Relaxed structures from a DFT study of these cases:
- bis(ethylcyclopentadienyl)ruthenium adsorbed on a full inhibitor layer of hexanethiol (bound by HexSH → C6H13S* + ½ H2; 5.6 per nm²) on bare TiN(100)
- the reaction Ru(EtCp)2 → C14H17Ru* + H* (by C-H scission, on the surface's metal atoms; Ru(EtCp)2 = bis(ethylcyclopentadienyl)ruthenium) at a full inhibitor layer of hexanethiol (bound by HexSH → C6H13S* + ½ H2; 5.6 per nm²) on bare TiN(100)
- the reaction [C6H13S]* + Ru(EtCp)2 → EtCp* + [C6H13S]Ru(EtCp) (Ru(EtCp)2 = bis(ethylcyclopentadienyl)ruthenium) at a full inhibitor layer of hexanethiol (bound by HexSH → C6H13S* + ½ H2; 5.6 per nm²) on bare TiN(100)
- bis(ethylcyclopentadienyl)ruthenium adsorbed on a full inhibitor layer of hexanethiol (bound by HexSH → C6H13S* + ½ H2; 5.6 per nm²), less one molecule per cell, on bare TiN(100)
- the reaction Ru(EtCp)2 → C14H17Ru* + H* (by C-H scission, on the surface's metal atoms; Ru(EtCp)2 = bis(ethylcyclopentadienyl)ruthenium) at a full inhibitor layer of hexanethiol (bound by HexSH → C6H13S* + ½ H2; 5.6 per nm²), less one molecule per cell, on bare TiN(100)
- the reaction [C6H13S]* + Ru(EtCp)2 → EtCp* + [C6H13S]Ru(EtCp) (Ru(EtCp)2 = bis(ethylcyclopentadienyl)ruthenium) at a full inhibitor layer of hexanethiol (bound by HexSH → C6H13S* + ½ H2; 5.6 per nm²), less one molecule per cell, on bare TiN(100)

They can include metastable forms and reference structures, such as a clean host or a free molecule. Learned potentials proposed many of the starting structures, and made any amorphous part.

A slab (C60H130N80S10Ti80), relaxed in r2SCAN+rVV10 with the first 80 atoms held:
360
Lattice="13.3585 0 0 0 13.3585 0 0 0 30" pbc="T T F"
N 0 0 6
N 6.679 0 6
Ti 4.676 0.668 6
Ti 11.355 0.668 6
N 2.672 1.336 6
N 9.351 1.336 6
Ti 0.668 2.004 6
Ti 7.347 2.004 6
N 5.343 2.672 6
N 12.023 2.672 6
Ti 3.34 3.34 6
Ti 10.019 3.34 6
N 1.336 4.008 6
N 8.015 4.008 6
Ti 6.011 4.676 6
Ti 12.691 4.676 6
N 4.008 5.343 6
N 10.687 5.343 6
Ti 2.004 6.011 6
Ti 8.683 6.011 6
N 0 6.679 6
N 6.679 6.679 6
Ti 4.676 7.347 6
Ti 11.355 7.347 6
N 2.672 8.015 6
N 9.351 8.015 6
Ti 0.668 8.683 6
Ti 7.347 8.683 6
N 5.343 9.351 6
N 12.023 9.351 6
Ti 3.34 10.019 6
Ti 10.019 10.019 6
N 1.336 10.687 6
N 8.015 10.687 6
Ti 6.011 11.355 6
Ti 12.691 11.355 6
N 4.008 12.023 6
N 10.687 12.023 6
Ti 2.004 12.691 6
Ti 8.683 12.691 6
Ti 0 0 8.112
Ti 6.679 0 8.112
N 4.676 0.668 8.112
N 11.355 0.668 8.112
Ti 2.672 1.336 8.112
Ti 9.351 1.336 8.112
N 0.668 2.004 8.112
N 7.347 2.004 8.112
Ti 5.343 2.672 8.112
Ti 12.023 2.672 8.112
N 3.34 3.34 8.112
N 10.019 3.34 8.112
Ti 1.336 4.008 8.112
Ti 8.015 4.008 8.112
N 6.011 4.676 8.112
N 12.691 4.676 8.112
Ti 4.008 5.343 8.112
Ti 10.687 5.343 8.112
N 2.004 6.011 8.112
N 8.683 6.011 8.112
Ti 0 6.679 8.112
Ti 6.679 6.679 8.112
N 4.676 7.347 8.112
N 11.355 7.347 8.112
Ti 2.672 8.015 8.112
Ti 9.351 8.015 8.112
N 0.668 8.683 8.112
N 7.347 8.683 8.112
Ti 5.343 9.351 8.112
Ti 12.023 9.351 8.112
N 3.34 10.019 8.112
N 10.019 10.019 8.112
Ti 1.336 10.687 8.112
Ti 8.015 10.687 8.112
N 6.011 11.355 8.112
N 12.691 11.355 8.112
Ti 4.008 12.023 8.112
Ti 10.687 12.023 8.112
N 2.004 12.691 8.112
N 8.683 12.691 8.112
Ti 4.687 0.673 10.223
Ti 11.341 0.661 10.235
Ti 0.679 2.009 10.223
Ti 7.334 1.997 10.235
Ti 3.326 3.333 10.235
Ti 10.03 3.345 10.223
Ti 6.023 4.681 10.223
Ti 12.677 4.669 10.235
Ti 2.015 6.017 10.223
Ti 8.67 6.004 10.235
Ti 4.662 7.34 10.235
Ti 11.366 7.353 10.223
Ti 0.655 8.676 10.235
Ti 7.358 8.688 10.223
Ti 3.351 10.024 10.223
Ti 10.006 10.012 10.235
Ti 5.998 11.348 10.235
Ti 12.702 11.36 10.223
Ti 1.99 12.684 10.235
Ti 8.694 12.696 10.223
N 13.352 0.008 10.266
N 2.675 1.326 10.269
N 9.345 1.344 10.266
N 5.337 2.68 10.266
N 12.026 2.662 10.269
N 1.33 4.016 10.266
N 8.019 3.997 10.269
N 4.011 5.333 10.269
N 10.681 5.352 10.266
N 0.004 6.669 10.269
N 6.673 6.688 10.266
N 2.665 8.023 10.266
N 9.355 8.005 10.269
N 5.347 9.341 10.269
N 12.016 9.359 10.266
N 1.339 10.677 10.269
N 8.009 10.695 10.266
N 4.001 12.031 10.266
N 10.691 12.013 10.269
N 6.683 13.348 10.269
N 11.287 0.636 12.292
N 4.734 0.698 12.257
N 0.727 2.034 12.257
N 7.279 1.972 12.292
N 3.272 3.308 12.292
N 10.078 3.37 12.257
N 12.623 4.644 12.293
N 6.07 4.705 12.257
N 2.063 6.041 12.257
N 8.615 5.979 12.293
N 4.607 7.315 12.293
N 11.414 7.377 12.257
N 0.6 8.651 12.293
N 7.406 8.713 12.257
N 3.398 10.049 12.257
N 9.951 9.987 12.293
N 5.943 11.323 12.292
N 12.749 11.385 12.258
N 1.935 12.659 12.292
N 8.742 12.721 12.257
Ti 13.35 0.023 12.376
Ti 2.686 1.314 12.372
Ti 9.342 1.358 12.375
Ti 12.037 2.649 12.372
Ti 5.335 2.694 12.375
Ti 1.327 4.03 12.375
Ti 8.029 3.985 12.372
Ti 4.022 5.32 12.371
Ti 10.678 5.366 12.375
Ti 0.014 6.656 12.371
Ti 6.67 6.702 12.375
Ti 2.663 8.038 12.375
Ti 9.365 7.992 12.371
Ti 5.357 9.328 12.371
Ti 12.014 9.374 12.375
Ti 1.35 10.664 12.371
Ti 8.006 10.71 12.375
Ti 3.999 12.045 12.375
Ti 10.701 12 12.372
Ti 6.693 13.336 12.372
S 3.592 0.081 14.512
S 12.945 1.417 14.513
S 8.939 2.751 14.513
S 4.932 4.088 14.512
S 0.923 5.425 14.513
S 10.274 6.76 14.513
S 6.268 8.095 14.512
S 2.259 9.432 14.514
S 11.608 10.768 14.514
S 7.6 12.104 14.512
H 10.762 0.612 15.168
H 6.757 1.944 15.167
H 2.748 3.282 15.164
H 12.098 4.619 15.166
H 8.091 5.952 15.165
H 4.085 7.289 15.167
H 0.076 8.625 15.166
H 9.424 9.961 15.163
H 5.416 11.296 15.16
H 1.406 12.639 15.164
C 11.719 0.752 15.683
C 7.714 2.085 15.682
C 3.704 3.424 15.68
C 13.055 4.761 15.682
C 9.047 6.094 15.681
C 5.042 7.43 15.682
C 1.032 8.768 15.682
C 10.379 10.104 15.681
C 6.371 11.439 15.677
C 2.363 12.777 15.68
H 8.068 1.097 15.983
H 4.059 2.436 15.982
H 0.051 3.773 15.984
H 9.402 5.106 15.982
H 5.397 6.442 15.983
H 1.387 7.78 15.986
H 10.734 9.116 15.984
H 6.725 10.451 15.98
H 2.715 11.788 15.981
H 12.073 13.122 15.983
H 3.138 5.302 16.549
H 0.462 10.646 16.549
H 9.809 11.982 16.549
H 5.801 13.316 16.547
H 1.8 1.297 16.552
H 11.153 2.629 16.556
H 7.147 3.962 16.554
H 12.487 6.638 16.551
H 8.478 7.971 16.552
H 4.474 9.307 16.553
C 2.21 0.337 16.882
C 11.565 1.67 16.886
C 7.558 3.003 16.885
C 3.548 4.343 16.882
C 12.898 5.68 16.883
C 8.891 7.013 16.883
C 4.887 8.349 16.884
C 0.874 9.688 16.883
C 10.22 11.023 16.881
C 6.211 12.357 16.879
H 3.203 0.544 17.299
H 12.558 1.878 17.303
H 8.55 3.211 17.303
H 4.54 4.552 17.3
H 0.532 5.89 17.301
H 9.883 7.223 17.3
H 5.88 8.559 17.301
H 1.866 9.898 17.302
H 11.212 11.233 17.301
H 7.202 12.565 17.3
H 9.678 0.887 17.579
H 5.669 2.221 17.575
H 1.659 3.564 17.573
H 11.011 4.896 17.576
H 7.004 6.228 17.577
H 3.002 7.562 17.576
H 12.345 8.904 17.574
H 8.331 10.24 17.57
H 4.32 11.576 17.567
H 0.322 12.916 17.578
C 10.684 1.074 17.977
C 6.675 2.407 17.975
C 2.665 3.749 17.972
C 12.017 5.084 17.974
C 8.011 6.415 17.974
C 4.007 7.752 17.975
C 13.35 9.093 17.974
C 9.336 10.428 17.971
C 5.326 11.76 17.967
C 1.329 13.1 17.974
H 11.08 0.093 18.266
H 7.069 1.426 18.263
H 3.059 2.768 18.262
H 12.413 4.104 18.264
H 8.407 5.434 18.262
H 4.405 6.772 18.265
H 0.388 8.114 18.266
H 9.732 9.448 18.261
H 5.72 10.778 18.254
H 1.724 12.118 18.261
H 4.818 0.262 18.927
H 0.824 1.602 18.934
H 10.172 2.935 18.932
H 6.161 4.267 18.93
H 2.157 5.612 18.926
H 11.501 6.945 18.929
H 7.498 8.275 18.932
H 3.489 9.612 18.929
H 12.833 10.956 18.923
H 8.821 12.29 18.924
C 1.237 0.625 19.211
C 10.586 1.96 19.212
C 6.575 3.292 19.21
C 2.568 4.636 19.207
C 11.918 5.97 19.209
C 7.914 7.3 19.21
C 3.905 8.638 19.21
C 13.249 9.982 19.206
C 9.235 11.314 19.205
C 5.23 12.643 19.204
H 2.251 0.824 19.585
H 11.598 2.161 19.589
H 7.587 3.493 19.589
H 3.58 4.834 19.585
H 12.929 6.174 19.586
H 8.926 7.501 19.587
H 4.916 8.842 19.589
H 0.901 10.186 19.584
H 10.246 11.516 19.585
H 6.243 12.841 19.581
H 8.741 1.141 19.944
H 4.729 2.474 19.938
H 0.72 3.825 19.938
H 10.074 5.15 19.941
H 6.068 6.484 19.943
H 2.06 7.815 19.936
H 11.403 9.165 19.938
H 7.388 10.497 19.933
H 3.378 11.844 19.941
H 12.754 13.164 19.948
C 0.402 0.018 20.329
C 9.747 1.353 20.328
C 5.735 2.683 20.324
C 1.727 4.031 20.322
C 11.08 5.361 20.325
C 7.076 6.69 20.326
C 3.065 8.027 20.323
C 12.409 9.376 20.323
C 8.393 10.707 20.319
C 4.391 12.035 20.32
H 10.171 0.382 20.607
H 6.157 1.711 20.599
H 2.147 3.058 20.598
H 11.505 4.39 20.6
H 7.498 5.717 20.599
H 3.49 7.057 20.6
H 12.832 8.406 20.602
H 8.816 9.735 20.597
H 4.801 11.054 20.582
H 0.828 12.406 20.606
H 3.884 0.522 21.348
H 13.214 1.867 21.329
H 9.197 3.203 21.325
H 5.191 4.532 21.325
H 1.187 5.881 21.325
H 10.534 7.209 21.328
H 6.538 8.538 21.333
H 2.514 9.875 21.324
H 11.86 11.227 21.32
H 7.846 12.557 21.318
C 0.302 0.898 21.567
C 9.642 2.234 21.565
C 5.63 3.56 21.563
C 1.628 4.91 21.561
C 10.978 6.239 21.564
C 6.978 7.565 21.567
C 2.956 8.904 21.563
C 12.305 10.258 21.559
C 8.289 11.586 21.557
C 4.313 12.9 21.57
H 1.289 1.09 21.995
H 10.628 2.425 21.997
H 6.615 3.742 22.001
H 2.616 5.095 21.992
H 11.965 6.426 21.995
H 7.967 7.748 21.997
H 3.94 9.09 22.001
H 13.292 10.449 21.989
H 9.275 11.774 21.991
H 5.306 13.065 21.995
H 13.048 0.429 22.34
H 9.025 1.765 22.336
H 5.007 3.091 22.329
H 1.011 4.442 22.332
H 10.362 5.768 22.334
H 6.362 7.096 22.337
H 2.334 8.433 22.328
H 11.691 9.79 22.331
H 7.67 11.118 22.326
H 3.694 12.432 22.339

A slab (C68H135N80RuS9Ti80), relaxed in r2SCAN+rVV10 with the first 80 atoms held:
373
Lattice="13.3585 0 0 0 13.3585 0 0 0 35" pbc="T T F"
N 0 0 6
N 6.679 0 6
Ti 4.676 0.668 6
Ti 11.355 0.668 6
N 2.672 1.336 6
N 9.351 1.336 6
Ti 0.668 2.004 6
Ti 7.347 2.004 6
N 5.343 2.672 6
N 12.023 2.672 6
Ti 3.34 3.34 6
Ti 10.019 3.34 6
N 1.336 4.008 6
N 8.015 4.008 6
Ti 6.011 4.676 6
Ti 12.691 4.676 6
N 4.008 5.343 6
N 10.687 5.343 6
Ti 2.004 6.011 6
Ti 8.683 6.011 6
N 0 6.679 6
N 6.679 6.679 6
Ti 4.676 7.347 6
Ti 11.355 7.347 6
N 2.672 8.015 6
N 9.351 8.015 6
Ti 0.668 8.683 6
Ti 7.347 8.683 6
N 5.343 9.351 6
N 12.023 9.351 6
Ti 3.34 10.019 6
Ti 10.019 10.019 6
N 1.336 10.687 6
N 8.015 10.687 6
Ti 6.011 11.355 6
Ti 12.691 11.355 6
N 4.008 12.023 6
N 10.687 12.023 6
Ti 2.004 12.691 6
Ti 8.683 12.691 6
Ti 0 0 8.112
Ti 6.679 0 8.112
N 4.676 0.668 8.112
N 11.355 0.668 8.112
Ti 2.672 1.336 8.112
Ti 9.351 1.336 8.112
N 0.668 2.004 8.112
N 7.347 2.004 8.112
Ti 5.343 2.672 8.112
Ti 12.023 2.672 8.112
N 3.34 3.34 8.112
N 10.019 3.34 8.112
Ti 1.336 4.008 8.112
Ti 8.015 4.008 8.112
N 6.011 4.676 8.112
N 12.691 4.676 8.112
Ti 4.008 5.343 8.112
Ti 10.687 5.343 8.112
N 2.004 6.011 8.112
N 8.683 6.011 8.112
Ti 0 6.679 8.112
Ti 6.679 6.679 8.112
N 4.676 7.347 8.112
N 11.355 7.347 8.112
Ti 2.672 8.015 8.112
Ti 9.351 8.015 8.112
N 0.668 8.683 8.112
N 7.347 8.683 8.112
Ti 5.343 9.351 8.112
Ti 12.023 9.351 8.112
N 3.34 10.019 8.112
N 10.019 10.019 8.112
Ti 1.336 10.687 8.112
Ti 8.015 10.687 8.112
N 6.011 11.355 8.112
N 12.691 11.355 8.112
Ti 4.008 12.023 8.112
Ti 10.687 12.023 8.112
N 2.004 12.691 8.112
N 8.683 12.691 8.112
Ti 4.683 0.681 10.222
Ti 11.342 0.658 10.235
Ti 0.68 2.011 10.223
Ti 7.338 1.987 10.231
Ti 3.328 3.345 10.24
Ti 10.034 3.34 10.221
Ti 6.019 4.658 10.206
Ti 12.68 4.673 10.238
Ti 2.02 6.021 10.229
Ti 8.69 5.996 10.214
N 6.676 6.682 10.235
Ti 4.65 7.336 10.23
Ti 11.36 7.361 10.238
Ti 0.665 8.671 10.242
Ti 7.369 8.696 10.235
N 5.343 9.349 10.24
Ti 3.329 10.033 10.211
Ti 10.004 10.012 10.232
Ti 5.999 11.369 10.219
Ti 12.702 11.355 10.231
Ti 1.986 12.687 10.234
Ti 8.694 12.683 10.234
N 13.351 0.008 10.268
N 2.675 1.332 10.269
N 9.346 1.338 10.267
N 5.337 2.676 10.265
N 12.029 2.662 10.269
N 1.332 4.02 10.269
N 8.022 3.99 10.258
N 4.015 5.337 10.271
N 10.688 5.352 10.267
N 0.004 6.672 10.275
N 2.668 8.024 10.272
N 9.352 8.007 10.264
N 12.019 9.357 10.274
N 1.333 10.679 10.272
N 8.005 10.692 10.269
N 3.997 12.038 10.26
N 10.69 12.01 10.273
N 6.684 13.351 10.267
N 6.077 4.694 12.231
N 8.62 5.963 12.239
Ti 6.681 6.682 12.218
Ti 5.342 9.348 12.226
N 3.389 10.059 12.243
N 11.288 0.632 12.292
N 4.733 0.701 12.253
N 0.728 2.039 12.255
N 7.283 1.97 12.291
N 3.28 3.316 12.306
N 10.078 3.367 12.252
N 12.623 4.646 12.289
N 2.08 6.048 12.266
N 11.412 7.372 12.297
N 0.612 8.656 12.313
N 9.941 9.983 12.287
N 5.933 11.335 12.263
N 12.748 11.384 12.266
N 1.936 12.663 12.291
N 8.737 12.715 12.28
Ti 13.351 0.02 12.375
Ti 2.686 1.324 12.373
Ti 9.345 1.352 12.377
Ti 5.338 2.702 12.375
Ti 12.037 2.653 12.369
Ti 1.332 4.035 12.377
Ti 8.037 3.964 12.354
Ti 4.034 5.332 12.378
Ti 10.665 5.379 12.363
Ti 0.018 6.66 12.379
N 4.683 7.349 12.401
Ti 2.68 8.037 12.394
Ti 9.343 8.007 12.373
N 7.338 8.68 12.423
Ti 12.019 9.367 12.384
Ti 1.358 10.655 12.378
Ti 7.992 10.692 12.381
Ti 10.699 11.996 12.375
Ti 3.988 12.063 12.366
Ti 6.693 13.329 12.368
S 3.583 0.113 14.505
S 12.954 1.419 14.508
S 8.96 2.748 14.511
S 4.979 4.131 14.515
S 0.891 5.427 14.516
S 10.015 6.82 14.516
S 11.605 10.741 14.53
S 7.543 12.033 14.523
S 2.338 9.41 14.554
H 7.884 5.703 14.695
H 12.048 4.563 14.969
H 9.409 9.948 15.13
H 5.32 11.231 15.075
H 10.786 0.595 15.189
H 6.786 1.922 15.174
H 2.803 3.336 15.176
H 7.334 8.074 15.243
H 0.191 8.556 15.234
H 1.393 12.682 15.155
C 8.519 6.274 15.386
C 12.926 4.793 15.584
C 6.262 11.344 15.625
C 11.748 0.745 15.692
C 7.747 2.064 15.681
C 3.753 3.496 15.697
C 10.349 10.087 15.675
C 2.35 12.816 15.671
C 1.14 8.732 15.752
H 6.594 10.348 15.934
H 8.107 1.075 15.977
H 4.107 2.518 16.03
H 13.27 3.846 16.006
C 7.735 7.412 16.023
H 10.685 9.098 15.995
H 2.696 11.825 15.972
H 12.114 13.118 15.993
H 1.521 7.76 16.074
H 8.837 5.563 16.151
H 12.261 6.732 16.203
H 5.908 6.298 16.291
H 1.769 1.33 16.544
H 3.242 5.421 16.488
H 9.8 11.985 16.511
H 5.686 13.216 16.491
H 11.153 2.611 16.559
H 7.173 3.933 16.56
H 8.411 8.025 16.627
H 0.549 10.623 16.575
C 12.554 5.788 16.671
C 6.081 12.254 16.833
C 2.201 0.379 16.872
C 11.598 1.669 16.891
C 7.603 2.98 16.885
C 3.569 4.446 16.87
H 10.653 4.813 16.885
C 6.614 6.87 16.903
C 0.939 9.666 16.937
C 10.155 11.012 16.864
H 5.325 8.602 17.019
H 3.196 0.607 17.271
H 12.595 1.911 17.283
H 8.601 3.2 17.285
H 1.629 3.656 17.317
H 0.071 6 17.294
H 11.126 11.183 17.345
H 7.068 12.459 17.265
H 4.532 4.603 17.368
H 1.911 9.873 17.403
H 8.194 10.316 17.433
C 11.409 5.275 17.534
H 12.376 8.878 17.51
H 4.176 11.494 17.523
H 9.749 0.851 17.642
H 5.726 2.209 17.62
H 7.051 6.154 17.611
H 0.339 12.929 17.601
H 10.319 7.116 17.705
C 5.874 7.936 17.697
C 2.546 3.911 17.863
C 9.179 10.453 17.894
C 5.182 11.677 17.921
C 10.76 1.067 18.011
C 6.743 2.386 17.993
C 13.343 9.093 17.982
C 1.35 13.13 17.98
H 11.77 4.472 18.187
H 4.115 6.805 18.17
H 6.604 8.565 18.226
H 9.51 9.453 18.205
H 5.567 10.698 18.228
H 11.186 0.1 18.306
H 7.137 1.402 18.277
H 2.911 2.969 18.289
H 0.366 8.126 18.338
H 1.763 12.155 18.261
C 10.743 6.355 18.375
H 1.855 5.827 18.562
H 8.951 5.213 18.666
C 4.91 7.328 18.707
H 12.815 11.007 18.813
H 8.654 12.324 18.819
H 4.672 0.198 18.851
H 0.801 1.614 18.945
H 10.202 2.922 18.946
H 6.329 4.28 18.928
C 2.18 4.869 18.991
H 11.493 6.872 18.984
H 3.72 9.095 19.135
C 9.051 11.346 19.12
C 5.1 12.589 19.14
C 1.26 0.657 19.216
C 10.671 1.974 19.232
C 6.691 3.285 19.22
H 0.292 3.885 19.219
C 13.13 10.02 19.173
C 9.65 5.796 19.277
H 5.444 6.559 19.282
H 8.401 7.565 19.361
H 10.05 11.545 19.524
H 6.118 12.808 19.489
H 2.275 0.899 19.561
H 11.686 2.229 19.567
H 7.71 3.435 19.599
H 3.064 5.097 19.602
C 4.302 8.336 19.667
H 11.142 9.368 19.658
H 0.728 10.183 19.687
H 7.176 10.555 19.818
C 1.071 4.299 19.87
H 3.285 11.759 19.941
H 4.799 2.588 19.963
H 10.101 5.085 19.98
C 8.885 6.863 20.045
H 12.829 13.135 20.002
H 8.885 1.113 20.051
H 5.084 8.856 20.23
C 12.101 9.503 20.171
C 8.174 10.765 20.222
C 5.818 2.745 20.342
H 0 6.138 20.256
C 4.295 12.003 20.293
C 0.477 0.024 20.358
C 9.897 1.362 20.39
H 1.468 3.45 20.437
H 3.648 7.852 20.395
H 12.4 8.505 20.515
H 8.583 9.797 20.535
H 6.184 1.757 20.642
H 4.749 11.052 20.593
H 0.94 12.427 20.631
H 10.362 0.409 20.672
H 8.107 6.424 20.676
H 9.555 7.439 20.689
C 0.444 5.31 20.817
H 1.443 8.086 20.943
H 11.585 11.41 21.072
H 7.676 12.669 21.138
H 3.801 0.543 21.224
H 5.405 4.661 21.259
H 13.235 1.855 21.358
H 9.322 3.216 21.36
H 13.008 4.855 21.415
C 11.92 10.416 21.377
C 8.059 11.687 21.428
C 5.783 3.675 21.544
H 1.18 5.732 21.504
C 4.211 12.927 21.5
C 0.373 0.909 21.591
C 9.819 2.274 21.606
H 3.022 10.086 21.813
C 1.431 8.518 21.932
H 12.86 10.535 21.921
H 9.035 11.843 21.895
H 5.201 13.099 21.932
H 1.363 1.148 21.989
H 10.819 2.516 21.978
H 6.784 3.818 21.959
H 11.18 10.014 22.074
H 7.386 11.278 22.183
H 5.144 3.294 22.343
H 3.574 12.509 22.282
H 13.162 0.42 22.385
H 9.263 1.808 22.423
H 3.277 5.192 22.436
H 5.181 7.092 22.351
C 2.263 9.582 22.393
H 13.176 7.363 22.972
C 0.569 8.138 23.004
H 6.726 8.81 23.082
C 3.549 5.852 23.246
C 4.562 6.858 23.204
H 5.31 9.858 23.187
Ru 2.635 7.801 23.594
C 6.122 9.411 23.766
C 1.925 9.87 23.756
C 0.872 8.969 24.125
H 6.758 10.211 24.148
H 3.568 11.075 24.341
H 2.033 11.913 24.316
C 2.966 5.867 24.548
C 4.614 7.505 24.481
C 2.51 10.964 24.594
H 2.17 5.227 24.896
C 5.572 8.57 24.911
H 0.393 8.921 25.091
C 3.622 6.885 25.307
H 6.408 8.099 25.445
H 5.076 9.217 25.641
C 2.355 10.746 26.093
H 3.411 7.144 26.334
H 2.783 9.786 26.389
H 1.304 10.746 26.387
H 2.854 11.536 26.655
